Relaxed surfaces of Mg3B2 (R-3m)

Miller indices refer to the conventional cell with roughly a = 3.1 Å, c = 26.3 Å. A slab's termination, or an adsorbate's site, needn't be the most stable one. Unless it was free, the lattice is the bulk crystal's, which may come from another functional.

A (0001) slab (4 B and 6 Mg atoms), relaxed in r2SCAN+rVV10 with the first 4 atoms held:
10
Lattice="3.1375 0 0 -1.5687 2.7171 0 0 0 28.6845" pbc="T T F"
Mg 1.569 0.906 13.043
Mg 0 1.811 15.642
B 0 0 17.299
B 1.569 0.906 17.268
Mg 0 0 7.115
B 1.569 0.906 8.78
B 0 1.811 8.764
Mg 0 0 10.418
Mg 0 1.811 18.944
Mg 0 0 21.605
